Relaxed point defects in AgMg2GaS4 (I-42m)

Each is one defect in a periodic cell, named by the atoms that it adds and removes. Nearby atoms may have rearranged, and its site needn't be the most stable one. Unless it was free, the lattice is the bulk crystal's, which may come from another functional.

One S vacancy (Ag6Ga6Mg12S23, charge +2), relaxed in r2SCAN:
47
Lattice="2.8687 -8.606 -5.3747 2.8687 8.606 -5.3747 8.606 -2.8687 5.3747" pbc="T T T"
Mg 5.773 -2.901 -8.096
S 7.072 -4.439 -6.765
S 4.445 -1.289 -6.775
S 10.13 -1.368 -6.719
S 4.384 4.381 -6.73
Ga 5.767 -5.701 -5.414
Ag 8.605 -2.971 -5.406
Ag 2.878 -2.837 -5.328
Ga 5.355 -0.38 -5
S 4.541 -4.329 -4.054
S 7.084 -1.349 -4.052
S 12.773 -1.335 -4.11
S 10.155 1.263 -4.057
S 7.007 4.407 -4.065
S 4.398 7.027 -4.126
S 7.089 -6.942 -4.028
S 10.188 -4.401 -4.035
S 4.352 1.316 -4.033
Mg 6.17 -8.928 -3.174
Mg 2.57 -5.293 -3.197
Mg 8.685 -5.705 -2.654
Mg 11.44 -2.808 -2.695
Mg 5.768 2.827 -2.675
Mg 11.438 2.875 -2.689
Mg 8.617 5.681 -2.678
Mg 5.804 -2.861 -2.568
Mg 2.8 0.019 -2.591
Mg 8.594 0.027 -2.648
S 9.943 -7.286 -1.291
S 7.366 -4.174 -1.305
S 4.188 -1.539 -1.306
S 9.906 -1.538 -1.327
S 7.275 1.535 -1.299
S 1.531 1.599 -1.28
S 9.902 4.145 -1.328
Ga 8.574 -8.628 -0.071
Ga 2.848 -2.91 -0.074
Ga 8.637 -2.839 0.037
Ag 11.392 0.022 -0.017
Ga 8.595 2.856 0.021
Ag 5.731 0.008 0.074
Ag 6.035 -5.447 0.379
S 9.934 -4.176 1.366
S 7.282 -1.568 1.362
S 9.909 1.561 1.352
Mg 8.597 0.006 2.689
Ag 8.583 -2.888 5.288

One S vacancy (Ag6Ga6Mg12S23, charge -2), loosely relaxed in r2SCAN:
47
Lattice="2.8687 -8.606 -5.3747 2.8687 8.606 -5.3747 8.606 -2.8687 5.3747" pbc="T T T"
Ag 5.76 0.019 -10.586
Mg 5.697 -2.834 -8.067
Mg 8.561 0.362 -7.729
Mg 6.11 2.719 -7.676
S 7.044 -4.415 -6.74
S 4.209 -1.517 -6.732
S 10.166 -1.305 -6.666
S 4.514 4.456 -6.679
Ag 8.262 2.443 -5.994
Ga 5.786 0.159 -5.837
Ga 5.743 -5.725 -5.379
Ag 2.954 2.872 -5.357
Ag 8.538 -2.817 -5.307
Ga 11.501 -0.036 -5.288
S 7.085 -7.069 -4.107
S 10.121 -4.438 -4.079
S 6.968 -1.256 -4.1
S 4.434 1.3 -4.053
S 10.128 1.349 -4.088
S 7.117 4.38 -4.109
S 4.404 -4.46 -4.035
S 12.869 -1.248 -3.87
S 4.517 7.148 -3.868
Mg 8.575 -0.036 -2.776
Mg 5.713 2.871 -2.76
Mg 8.551 -5.733 -2.671
Mg 5.764 -2.865 -2.729
Mg 11.481 -2.911 -2.689
Mg 2.908 0.028 -2.711
Mg 11.488 2.832 -2.677
S 9.865 -7.35 -1.355
S 9.945 -1.515 -1.356
S 7.317 1.582 -1.394
S 7.296 -4.163 -1.296
S 4.194 -1.543 -1.329
S 1.544 1.544 -1.323
S 9.957 4.216 -1.303
Ag 5.79 0.008 -0.051
Ag 11.359 -5.853 0.046
Ga 8.633 -2.849 -0.032
Ga 8.601 2.878 -0.024
Ga 2.895 -2.803 0.082
S 7.311 -1.544 1.336
S 9.922 1.545 1.281
S 9.904 -4.163 1.367
Mg 5.723 -2.864 2.678
Mg 8.624 0.013 2.689

One S vacancy (Ag6Ga6Mg12S23, charge +1, atomic moments summing to 0.6 μB), relaxed in r2SCAN:
47
Lattice="2.8687 -8.606 -5.3747 2.8687 8.606 -5.3747 8.606 -2.8687 5.3747" pbc="T T T"
Mg 5.742 -2.918 -8.099
S 4.55 -1.187 -6.929
S 7.071 -4.441 -6.764
S 10.15 -1.344 -6.741
S 4.396 4.391 -6.75
Ga 5.774 -5.71 -5.415
Ag 8.586 -2.926 -5.406
Ag 3.051 -2.662 -5.323
Ga 4.997 -0.729 -4.732
S 10.157 -4.412 -4.068
S 7.119 -1.336 -4.084
S 12.74 -1.334 -4.131
S 10.156 1.269 -4.052
S 4.35 1.363 -4.052
S 4.39 6.994 -4.135
S 7.096 -6.94 -4.006
S 4.548 -4.378 -4.032
S 7.011 4.405 -4.048
Mg 6.165 -8.949 -3.209
Mg 2.573 -5.335 -3.193
Mg 11.43 -2.84 -2.71
Mg 8.571 -0.007 -2.684
Mg 5.738 2.801 -2.698
Mg 11.435 2.879 -2.689
Mg 8.622 5.684 -2.678
Mg 8.688 -5.688 -2.625
Mg 5.82 -2.797 -2.628
Mg 2.859 0.041 -2.639
S 7.341 -4.147 -1.303
S 4.2 -1.526 -1.266
S 9.909 -1.54 -1.339
S 7.278 1.528 -1.317
S 1.542 1.568 -1.269
S 9.896 4.142 -1.324
S 9.993 -7.226 -1.238
Ga 8.582 -8.594 -0.085
Ga 2.865 -2.916 -0.073
Ga 8.637 -2.824 0.033
Ag 11.426 0.006 -0.021
Ga 8.586 2.84 0.019
Ag 5.748 0.024 0.1
Ag 6.039 -5.443 0.384
S 9.9 1.527 1.327
S 9.906 -4.16 1.376
S 7.293 -1.553 1.383
Mg 8.608 0.015 2.728
Ag 8.574 -2.895 5.313

One S vacancy (Ag6Ga6Mg12S23, charge -1, atomic moments summing to 0.5 μB), loosely relaxed in r2SCAN:
47
Lattice="2.8687 -8.606 -5.3747 2.8687 8.606 -5.3747 8.606 -2.8687 5.3747" pbc="T T T"
Ag 5.737 0.005 -10.679
Mg 5.749 -2.79 -8.012
S 10.178 -1.295 -6.761
S 7.079 -4.374 -6.696
S 4.55 -1.167 -6.67
S 4.43 4.421 -6.744
Ag 7.764 2.015 -5.959
Ag 2.942 -2.768 -5.472
Ga 5.757 -5.701 -5.385
Ga 5.729 5.717 -5.353
Ag 8.624 -2.791 -5.33
Ga 5.967 0.235 -5.318
Ag 2.915 2.886 -5.33
S 10.02 1.336 -4.2
S 7.081 4.278 -4.188
S 7.112 -7.02 -4.099
S 4.425 -4.378 -4.092
S 10.198 -4.382 -4.022
S 12.827 -1.238 -3.985
S 4.49 7.098 -3.975
S 7.055 -1.366 -3.928
S 4.367 1.324 -3.933
Mg 11.416 2.812 -2.772
Mg 8.604 -5.69 -2.668
Mg 2.838 -0.02 -2.653
Mg 8.63 -0.026 -2.688
Mg 5.726 2.879 -2.683
Mg 5.717 -8.393 -2.599
Mg 3.072 -5.776 -2.588
Mg 5.756 -2.926 -2.622
Mg 11.535 -2.839 -2.644
S 9.938 -7.272 -1.336
S 4.168 -1.575 -1.313
S 9.945 -1.55 -1.295
S 1.544 1.573 -1.309
S 7.333 1.58 -1.332
S 9.938 4.195 -1.347
S 7.254 -4.26 -1.239
Ga 8.609 -8.59 -0.006
Ga 8.6 -2.903 -0.018
Ag 5.772 -0.019 -0.044
Ga 8.625 2.898 0.012
S 9.917 -4.206 1.335
S 7.307 -1.564 1.334
S 9.947 1.604 1.359
Mg 5.699 -2.925 2.6
Mg 8.616 0.014 2.681

One Mg vacancy (Ag6Ga6Mg11S24, charge -2), relaxed in r2SCAN:
47
Lattice="2.8687 -8.606 -5.3747 2.8687 8.606 -5.3747 8.606 -2.8687 5.3747" pbc="T T T"
Mg 5.743 -2.841 -8.07
Mg 8.551 0.064 -8.03
S 6.983 1.331 -6.753
S 4.487 4.408 -6.752
S 7.061 -4.425 -6.737
S 4.415 -1.328 -6.695
S 10.152 -1.289 -6.734
Ag 8.604 -2.849 -5.397
Ga 5.797 0.024 -5.422
Ag 8.531 2.797 -5.431
Ag 2.952 2.921 -5.441
Ga 5.679 5.71 -5.415
Ga 5.71 -5.679 -5.338
Ag 2.928 -2.947 -5.323
Ag 14.294 -2.79 -5.317
Ga 11.503 -0.051 -5.328
S 7.064 -7.044 -4.053
S 4.404 -4.499 -4.003
S 10.164 -4.417 -4.033
S 7.042 -1.33 -4.016
S 12.801 -1.254 -4.001
S 4.431 1.286 -4.04
S 10.149 1.317 -4.045
S 7.047 4.442 -4.038
S 4.425 7.073 -4.049
Mg 8.594 -5.74 -2.678
Mg 5.679 -2.929 -2.735
Mg 11.537 -2.819 -2.718
Mg 2.88 -0.017 -2.691
Mg 8.619 -0.014 -2.697
Mg 5.738 2.864 -2.722
Mg 8.588 5.74 -2.68
Mg 11.518 2.807 -2.642
S 9.901 -7.298 -1.34
S 7.28 -4.183 -1.323
S 4.191 -1.561 -1.331
S 9.927 -1.561 -1.316
S 1.584 1.559 -1.349
S 7.299 1.556 -1.338
S 9.922 4.179 -1.338
Ga 8.609 -2.883 0.002
Ag 5.727 -0.007 -0.007
Ga 8.608 2.88 0.001
S 9.914 -4.198 1.333
S 7.3 -1.559 1.344
S 9.915 1.556 1.331
Mg 8.611 0.004 2.716

One Mg vacancy (Ag6Ga6Mg11S24, charge -1, atomic moments summing to 0.7 μB), relaxed in r2SCAN:
47
Lattice="2.8687 -8.606 -5.3747 2.8687 8.606 -5.3747 8.606 -2.8687 5.3747" pbc="T T T"
Mg 5.753 -2.849 -8.073
S 4.454 4.401 -6.752
S 7.067 -4.421 -6.738
S 4.43 -1.323 -6.688
S 10.148 -1.302 -6.742
S 7.044 1.336 -6.673
Ga 5.721 -5.684 -5.364
Ag 8.607 -2.857 -5.395
Ga 11.507 -0.064 -5.366
Ga 5.777 0.016 -5.381
Ag 8.586 2.811 -5.375
Ag 2.93 2.936 -5.419
Ga 5.674 5.709 -5.425
Ag 2.938 -2.937 -5.324
Ag 14.276 -2.808 -5.325
S 7.058 -7.037 -4.056
S 10.153 1.289 -4.06
S 7.036 4.431 -4.057
S 4.419 7.078 -4.06
S 4.405 -4.495 -4.026
S 10.167 -4.412 -4.031
S 7.043 -1.338 -4.017
S 12.807 -1.252 -4.004
S 4.415 1.295 -4.04
Mg 5.699 -8.554 -2.675
Mg 8.601 -5.738 -2.682
Mg 5.68 -2.926 -2.726
Mg 11.521 -2.822 -2.711
Mg 2.869 -0.015 -2.684
Mg 8.606 -0.023 -2.683
Mg 11.506 2.83 -2.662
Mg 5.735 2.861 -2.716
S 9.914 -7.294 -1.333
S 7.279 -4.189 -1.315
S 4.182 -1.564 -1.331
S 9.932 -1.555 -1.314
S 1.567 1.554 -1.337
S 7.3 1.56 -1.338
S 9.913 4.191 -1.337
Ga 8.61 -2.871 -0.002
Ag 5.726 -0.003 -0.014
Ga 8.602 2.882 0.005
S 9.918 -4.197 1.319
S 7.299 -1.555 1.334
S 9.918 1.564 1.332
Mg 5.715 -2.865 2.671
Mg 8.612 0.002 2.705

One Ga vacancy (Ag6Ga5Mg12S24, charge -3), relaxed in r2SCAN:
47
Lattice="2.8687 -8.606 -5.3747 2.8687 8.606 -5.3747 8.606 -2.8687 5.3747" pbc="T T T"
Ag 5.721 -0.018 -10.668
Mg 5.661 -2.808 -8.003
Mg 5.824 2.818 -8.023
S 7.031 1.28 -6.763
S 7.049 -4.393 -6.701
S 4.437 -1.281 -6.75
S 10.155 -1.317 -6.73
S 4.424 4.408 -6.713
Ga 5.729 -5.688 -5.379
Ga 11.44 -0.011 -5.367
Ga 5.738 5.712 -5.371
Ag 8.517 -2.786 -5.216
Ag 2.97 2.796 -5.191
S 7.077 -7.042 -4.093
S 4.405 -4.389 -4.063
S 10.147 -4.421 -4.081
S 7.029 -1.288 -3.987
S 12.758 -1.293 -4.033
S 4.448 1.277 -3.976
S 10.151 1.314 -4.032
S 7.06 4.411 -4.033
S 4.445 7.022 -4.032
Mg 5.69 -8.524 -2.662
Mg 8.596 -5.716 -2.706
Mg 5.814 -2.827 -2.739
Mg 8.567 -0.097 -2.725
Mg 2.925 0.074 -2.706
Mg 5.648 2.824 -2.729
Mg 11.487 2.847 -2.687
Mg 8.595 5.735 -2.695
Mg 11.516 -2.938 -2.635
S 9.882 -7.307 -1.35
S 7.32 1.572 -1.362
S 7.312 -4.196 -1.292
S 4.17 -1.59 -1.333
S 9.959 -1.546 -1.299
S 1.518 1.556 -1.29
S 9.925 4.181 -1.334
Ag 5.664 -5.819 -0.185
Ag 11.515 -5.671 -0.222
Ag 5.758 -0.012 -0.084
Ga 8.661 -2.876 0
Ga 8.596 2.855 0.001
S 7.308 -1.56 1.334
S 9.919 1.544 1.309
S 9.93 -4.19 1.367
Mg 8.619 0.012 2.693

One Ga vacancy (Ag6Ga5Mg12S24, charge -2, atomic moments summing to 0.7 μB), relaxed in r2SCAN:
47
Lattice="2.8687 -8.606 -5.3747 2.8687 8.606 -5.3747 8.606 -2.8687 5.3747" pbc="T T T"
Ag 5.73 -0.006 -10.685
Mg 5.671 -2.805 -8.008
Mg 5.794 2.814 -8.032
S 7.048 1.289 -6.763
S 7.046 -4.401 -6.704
S 4.464 -1.265 -6.724
S 10.152 -1.312 -6.721
S 4.423 4.399 -6.707
Ga 5.731 -5.71 -5.38
Ga 11.451 -0.005 -5.367
Ga 5.733 5.709 -5.366
Ag 8.516 -2.789 -5.265
Ag 2.956 2.783 -5.229
S 7.07 -7.05 -4.085
S 4.397 -4.406 -4.069
S 10.143 -4.403 -4.065
S 7.048 -1.292 -3.964
S 12.76 -1.3 -4.037
S 4.462 1.271 -3.979
S 10.157 1.324 -4.037
S 7.063 4.409 -4.038
S 4.436 7.023 -4.037
Mg 5.694 -8.551 -2.676
Mg 8.59 -5.726 -2.706
Mg 5.749 -2.834 -2.732
Mg 2.911 0.041 -2.709
Mg 8.591 -0.04 -2.695
Mg 5.685 2.833 -2.711
Mg 8.595 5.736 -2.69
Mg 11.531 -2.928 -2.629
S 9.891 -7.299 -1.348
S 7.284 -4.186 -1.327
S 4.16 -1.582 -1.327
S 9.95 -1.556 -1.304
S 1.531 1.551 -1.311
S 7.314 1.575 -1.337
S 9.928 4.183 -1.331
Ag 5.681 -5.816 -0.162
Ag 11.534 -5.675 -0.206
Ag 5.749 -0.015 -0.063
Ga 8.628 -2.878 -0.006
Ga 8.603 2.87 0.008
S 9.925 -4.19 1.336
S 7.299 -1.561 1.333
S 9.926 1.542 1.314
Mg 8.624 -5.749 2.689
Mg 8.613 0.007 2.691

One interstitial S atom (Ag6Ga6Mg12S25, charge -2), loosely relaxed in r2SCAN:
49
Lattice="2.8687 -8.606 -5.3747 2.8687 8.606 -5.3747 8.606 -2.8687 5.3747" pbc="T T T"
Mg 8.722 -0.062 -7.953
Mg 5.768 2.873 -7.987
Mg 5.919 -2.785 -7.919
S 4.307 4.414 -6.785
S 10.278 -1.492 -6.729
S 7.094 1.268 -6.663
S 7.174 -4.392 -6.56
S 4.503 -1.313 -6.589
Ga 5.71 -5.741 -5.415
Ga 11.532 -0.114 -5.374
Ag 3.068 -8.367 -5.295
Ga 5.802 0.015 -5.26
Ag 8.634 2.862 -5.318
Ag 8.677 -2.755 -5.189
S 6.871 4.554 -4.331
S 10.183 1.146 -4.067
S 6.962 -7.062 -4.031
S 10.258 -4.451 -4.014
S 4.431 -4.441 -4.035
S 4.406 1.324 -4.026
S 4.474 7.155 -3.991
S 12.839 -1.329 -3.938
S 7.107 -1.219 -3.848
Mg 5.659 3.034 -2.853
Mg 8.697 -5.845 -2.789
Mg 2.739 0.022 -2.812
Mg 5.776 -2.904 -2.671
Mg 11.316 2.872 -2.713
Mg 11.523 -2.917 -2.617
Mg 8.56 5.119 -2.535
Mg 8.514 0.192 -2.266
S 7.926 2.625 -2.275
S 4.034 -1.579 -1.546
S 1.544 1.662 -1.472
S 9.94 -7.441 -1.411
S 7.328 -4.314 -1.421
S 9.919 -1.653 -1.271
S 10.268 4.226 -0.981
Ag 5.372 -0.133 -0.151
Ag 11.481 -5.878 -0.122
Ga 2.676 -2.763 -0.143
Ga 8.578 -3.024 0.013
Ag 11.392 0.018 0.043
Ga 8.706 2.743 0.031
S 7.626 0.674 0.084
S 9.953 -4.36 1.257
S 7.214 -2.108 1.519
S 10.182 1.634 1.558
Mg 8.477 -0.065 2.29

One interstitial S atom (Ag6Ga6Mg12S25, charge -1, atomic moments summing to 0.7 μB), loosely relaxed in r2SCAN:
49
Lattice="2.8687 -8.606 -5.3747 2.8687 8.606 -5.3747 8.606 -2.8687 5.3747" pbc="T T T"
Mg 8.67 -0.033 -7.968
Mg 5.767 2.856 -8.007
Mg 5.901 -2.785 -7.923
S 10.245 -1.424 -6.72
S 4.349 4.386 -6.743
S 7.141 -4.388 -6.563
S 4.486 -1.314 -6.614
S 7.079 1.286 -6.646
Ga 5.693 -5.744 -5.411
Ag 3.081 -8.407 -5.318
Ga 5.781 0.006 -5.277
Ag 8.638 2.848 -5.284
Ag 8.688 -2.792 -5.219
S 6.931 4.5 -4.214
S 10.205 1.181 -4.062
S 6.959 -7.069 -4.037
S 10.261 -4.458 -4.022
S 4.412 -4.444 -4.041
S 12.844 -1.327 -3.988
S 4.396 1.298 -4.014
S 4.48 7.115 -4.009
S 7.091 -1.26 -3.9
Mg 8.655 -5.814 -2.785
Mg 2.761 0.009 -2.752
Mg 5.606 2.993 -2.799
Mg 5.756 -2.91 -2.69
Mg 11.543 -2.908 -2.651
Mg 11.394 2.844 -2.701
Mg 8.559 5.332 -2.541
Mg 8.557 0.089 -2.394
S 7.839 2.461 -2.161
S 4.064 -1.599 -1.486
S 1.533 1.676 -1.484
S 9.946 -7.385 -1.43
S 7.303 -4.292 -1.394
S 9.936 -1.663 -1.303
S 10.226 4.267 -1.097
Ag 11.468 -5.829 -0.092
Ga 2.745 -2.819 -0.102
S 7.54 0.697 -0.105
Ga 8.681 -8.677 -0.02
Ga 8.591 -3.001 -0.016
Ag 11.419 -0.039 0.006
Ga 8.763 2.821 0.049
Ag 5.38 -0.414 0.226
S 9.932 -4.305 1.283
S 7.233 -1.932 1.458
S 10.193 1.651 1.463
Mg 8.531 0.036 2.305

One interstitial Ag atom (Ag7Ga6Mg12S24, charge +1), relaxed in r2SCAN:
49
Lattice="2.8687 -8.606 -5.3747 2.8687 8.606 -5.3747 8.606 -2.8687 5.3747" pbc="T T T"
Mg 5.779 -2.838 -8.027
Mg 8.569 0.016 -7.95
S 4.472 -1.274 -6.705
S 10.206 -1.285 -6.717
S 7.037 1.357 -6.654
S 4.362 4.359 -6.673
S 7.088 -4.377 -6.647
Ag 2.932 -2.876 -5.483
Ag 8.652 -2.799 -5.362
Ga 5.672 5.646 -5.359
Ag 2.952 -8.556 -5.323
Ga 5.725 -5.63 -5.331
Ga 5.747 0.03 -5.341
Ag 2.849 2.817 -5.314
S 10.237 -4.367 -4.068
S 10.243 1.346 -4.103
S 4.406 -4.354 -4.023
S 7.09 -1.267 -4.02
S 12.842 -1.284 -4.049
S 4.429 1.303 -3.987
S 7.051 4.411 -4.048
S 4.473 7.056 -4.021
S 6.968 -6.853 -3.825
Mg 8.735 0.015 -2.774
Mg 2.883 -5.709 -2.67
Mg 8.774 -5.683 -2.651
Mg 5.861 -2.9 -2.719
Mg 11.545 -2.827 -2.688
Mg 2.852 -0.026 -2.729
Mg 5.688 2.915 -2.69
Mg 8.568 5.694 -2.645
S 4.096 -1.745 -1.458
S 7.505 1.763 -1.505
S 10.004 -7.323 -1.373
S 7.359 -4.203 -1.325
S 9.946 -1.564 -1.331
S 1.662 1.558 -1.283
S 10.046 4.267 -1.327
Ga 8.681 -8.594 -0.023
Ag 5.767 -5.717 -0.004
Ga 8.712 -2.956 -0.009
Ag 7.119 -0.001 -0.036
Ga 8.752 2.986 0.011
Ag 4.423 -0.007 0.058
S 10.006 -4.264 1.293
S 9.97 1.593 1.345
S 7.469 -1.729 1.493
Mg 8.648 -5.738 2.684
Mg 8.742 -0.005 2.74

One interstitial Mg atom (Ag6Ga6Mg13S24, charge +2), relaxed in r2SCAN:
49
Lattice="2.8687 -8.606 -5.3747 2.8687 8.606 -5.3747 8.606 -2.8687 5.3747" pbc="T T T"
Ag 5.745 0.022 -10.679
Mg 8.586 0.004 -8.061
Mg 5.787 -2.868 -8.01
S 4.373 -1.325 -6.762
S 7.066 -4.471 -6.717
S 10.167 -1.272 -6.706
S 7.027 1.304 -6.713
S 4.44 4.437 -6.705
Ag 8.585 -2.839 -5.475
Ag 2.927 -2.887 -5.363
Ga 5.69 -0.016 -5.443
Ag 2.985 2.863 -5.4
Ag 8.551 2.853 -5.393
Ga 5.787 -5.755 -5.332
Ga 5.736 5.731 -5.344
S 10.116 -4.357 -4.06
S 6.971 -1.37 -4.129
S 4.413 1.275 -4.055
S 10.186 1.38 -4.075
S 7.085 -7.055 -3.999
S 4.444 -4.449 -4.049
S 12.783 -1.268 -4.048
S 7.067 4.422 -4.025
S 4.416 7.032 -4.028
Mg 8.576 -0.01 -3.039
Mg 2.882 -5.726 -2.689
Mg 8.613 -5.722 -2.684
Mg 5.716 -2.889 -2.694
Mg 11.507 -2.838 -2.744
Mg 2.897 -0.032 -2.67
Mg 5.704 2.863 -2.75
Mg 11.491 2.872 -2.661
Mg 8.557 5.764 -2.661
S 9.822 -1.527 -1.372
S 7.372 1.538 -1.366
S 9.908 -7.23 -1.292
S 7.262 -4.206 -1.329
S 4.192 -1.591 -1.318
S 1.633 1.488 -1.257
S 9.95 4.248 -1.334
Ga 8.606 -8.571 -0.002
Ga 8.606 -3.029 0.012
Ag 5.625 -0.006 -0.003
Mg 8.607 0.012 -0.001
Ga 8.602 3.048 -0.005
S 9.958 -4.213 1.339
S 7.397 -1.523 1.38
S 9.839 1.549 1.356
Mg 8.651 0.001 3.035

One interstitial Mg atom (Ag6Ga6Mg13S24, charge +1, atomic moments summing to 0.7 μB), loosely relaxed in r2SCAN:
49
Lattice="2.8687 -8.606 -5.3747 2.8687 8.606 -5.3747 8.606 -2.8687 5.3747" pbc="T T T"
Ag 5.694 -0.025 -10.653
Mg 5.806 -2.916 -7.964
S 4.374 -1.321 -6.789
S 7.124 -4.5 -6.681
S 10.174 -1.259 -6.738
S 7.019 1.305 -6.72
S 4.406 4.456 -6.74
Ag 8.649 -2.841 -5.494
Ga 5.684 -0.037 -5.454
Ag 2.947 -2.897 -5.381
Ag 8.545 2.84 -5.372
Ga 5.705 5.727 -5.359
Ga 5.834 -5.776 -5.311
Ag 2.988 2.915 -5.345
S 6.952 -1.439 -4.195
S 4.458 -4.465 -4.051
S 4.386 1.247 -4.097
S 10.171 1.347 -4.074
S 7.13 -7.05 -3.952
S 10.087 -4.249 -3.964
S 12.777 -1.265 -4.037
S 7.035 4.424 -4.044
S 4.407 7.013 -4.005
Mg 8.512 -0.054 -3.068
Mg 5.685 2.825 -2.786
Mg 5.712 -8.594 -2.699
Mg 2.872 -5.716 -2.691
Mg 5.726 -2.905 -2.689
Mg 11.472 -2.772 -2.677
Mg 2.892 -0.046 -2.683
Mg 8.655 -5.684 -2.641
S 7.238 1.4 -1.553
S 9.954 4.345 -1.433
S 9.94 -7.268 -1.3
S 7.259 -4.191 -1.287
S 4.174 -1.616 -1.333
S 9.795 -1.444 -1.346
S 1.679 1.4 -1.157
Ag 5.598 0.028 -0.082
Ga 8.609 -8.574 -0.01
Ga 8.609 -2.947 0.007
Mg 8.599 0.216 0.013
Ga 8.61 3.087 0.022
S 9.961 -4.199 1.295
S 7.407 -1.456 1.352
S 9.994 1.36 1.578
Mg 5.693 -2.797 2.632
Mg 8.584 -5.688 2.676
Mg 8.716 -0.096 3.087

One interstitial Ga atom (Ag6Ga7Mg12S24, charge +3), loosely relaxed in r2SCAN:
49
Lattice="2.8687 -8.606 -5.3747 2.8687 8.606 -5.3747 8.606 -2.8687 5.3747" pbc="T T T"
Ag 5.706 -0.063 -10.679
Mg 5.745 -2.873 -8.073
Mg 8.366 0.029 -8.048
S 10.238 -1.22 -6.865
S 7.088 -4.454 -6.744
S 4.434 -1.307 -6.745
S 7.001 1.386 -6.674
S 4.429 4.431 -6.723
Ga 5.714 -5.694 -5.504
Ga 5.701 0.023 -5.403
Ag 2.922 2.903 -5.359
Ag 8.583 2.881 -5.365
Ga 5.733 5.705 -5.375
Ag 8.455 -3.005 -5.187
Ag 3.005 -2.702 -5.197
Ga 11.473 0.019 -5.245
S 4.453 -4.46 -4.098
S 10.21 -4.352 -4.061
S 7.074 -1.267 -4.099
S 12.818 -1.298 -4.064
S 4.39 1.282 -4.052
S 10.138 1.348 -4.068
S 4.428 7.014 -4.05
S 7.025 4.391 -4.047
S 7.099 -7.051 -3.883
Ga 8.618 -8.596 -3.001
Mg 5.734 -2.815 -2.778
Mg 2.865 -5.699 -2.689
Mg 8.611 -5.471 -2.661
Mg 11.502 -2.812 -2.663
Mg 2.879 -0.055 -2.734
Mg 8.592 0.025 -2.701
Mg 5.735 2.806 -2.738
Mg 11.473 2.847 -2.666
Mg 8.6 5.484 -2.638
S 9.864 -7.351 -1.486
S 4.167 -1.599 -1.36
S 7.199 -4.101 -1.301
S 9.925 -1.487 -1.323
S 7.295 1.563 -1.313
S 9.96 4.114 -1.263
S 1.614 1.415 -1.244
Ag 5.696 -0.007 -0.279
Ga 8.658 -2.873 -0.124
Ga 8.618 2.835 0.045
S 9.842 -4.172 1.296
S 9.936 1.533 1.354
S 7.26 -1.543 1.507
Mg 8.854 -0.067 2.745

One interstitial Ga atom (Ag6Ga7Mg12S24, charge +1), relaxed in r2SCAN:
49
Lattice="2.8687 -8.606 -5.3747 2.8687 8.606 -5.3747 8.606 -2.8687 5.3747" pbc="T T T"
Mg 5.792 -2.882 -8.061
Mg 8.531 -0.04 -7.898
S 10.255 -1.302 -6.751
S 7.095 -4.428 -6.677
S 4.492 -1.312 -6.731
S 4.395 4.35 -6.689
S 7.037 1.344 -6.626
Ga 5.671 -5.618 -5.364
Ag 2.911 -2.812 -5.449
Ag 8.675 -2.821 -5.438
Ga 5.714 5.626 -5.373
Ag 2.961 -8.582 -5.325
Ga 5.743 -0.006 -5.343
Ag 2.875 2.794 -5.339
S 10.246 -4.391 -4.129
S 7.1 -1.324 -4.06
S 10.224 1.3 -4.082
S 4.379 -4.335 -4.037
S 12.857 -1.322 -4.048
S 4.446 1.288 -3.994
S 7.089 4.407 -4.043
S 4.489 7.029 -4.043
S 6.814 -6.833 -3.781
Mg 8.724 -0.068 -2.765
Mg 2.9 -5.741 -2.679
Mg 8.796 -5.747 -2.681
Mg 5.876 -2.927 -2.724
Mg 11.559 -2.879 -2.717
Mg 2.869 -0.036 -2.739
Mg 5.758 2.869 -2.693
S 7.51 1.628 -1.48
S 7.391 -4.242 -1.361
S 4.144 -1.723 -1.444
S 9.993 -1.598 -1.365
S 10.076 4.27 -1.392
S 10.022 -7.329 -1.295
S 1.646 1.541 -1.31
Ga 8.7 -2.927 -0.058
Ga 8.784 2.99 -0.075
Ga 8.683 -8.618 0.003
Ag 5.801 -5.724 0.003
Ag 4.385 -0.027 0.141
Ga 6.798 0.845 0.756
S 9.967 -4.222 1.298
S 7.42 -1.592 1.275
S 9.967 1.572 1.298
Mg 5.799 -2.86 2.631
Mg 8.667 -5.773 2.652
Mg 8.724 -0.024 2.732

One interstitial Ga atom (Ag6Ga7Mg12S24, charge +2, atomic moments summing to 0.7 μB), loosely relaxed in r2SCAN:
49
Lattice="2.8687 -8.606 -5.3747 2.8687 8.606 -5.3747 8.606 -2.8687 5.3747" pbc="T T T"
Ag 5.731 -0.025 -10.725
Mg 5.744 -2.865 -8.086
Mg 8.407 0.05 -8.037
S 4.439 -1.301 -6.754
S 10.217 -1.252 -6.786
S 7.053 -4.428 -6.734
S 4.424 4.421 -6.685
S 7.002 1.375 -6.65
Ga 5.694 -5.665 -5.427
Ga 5.7 0.008 -5.378
Ag 2.888 2.86 -5.375
Ga 5.732 5.72 -5.359
Ag 8.532 -2.926 -5.307
Ag 2.952 -2.779 -5.329
Ga 11.479 0.021 -5.25
S 4.387 -4.4 -4.082
S 10.195 -4.368 -4.08
S 7.061 -1.298 -4.084
S 12.825 -1.298 -4.051
S 4.387 1.28 -4.036
S 10.139 1.334 -4.038
S 7.027 4.401 -4.03
S 4.43 7.044 -4.045
S 6.965 -6.921 -3.908
Ga 8.615 -8.61 -3.071
Mg 2.866 -5.698 -2.669
Mg 8.601 -5.513 -2.682
Mg 5.731 -2.842 -2.741
Mg 11.5 -2.833 -2.687
Mg 2.864 -0.051 -2.709
Mg 8.592 -0.01 -2.689
Mg 5.706 2.833 -2.716
Mg 11.492 2.843 -2.663
Mg 8.631 5.526 -2.654
S 9.875 -7.33 -1.426
S 7.238 -4.122 -1.299
S 4.173 -1.589 -1.339
S 9.929 -1.54 -1.337
S 1.609 1.478 -1.27
S 7.292 1.563 -1.34
S 9.963 4.12 -1.27
Ag 5.688 0.025 -0.266
Ga 8.683 -2.908 -0.051
Ag 5.733 -5.716 0.012
Ga 8.609 2.835 0.024
S 9.919 -4.24 1.299
S 9.932 1.541 1.336
S 7.399 -1.668 1.474
Mg 8.809 -0.051 2.722
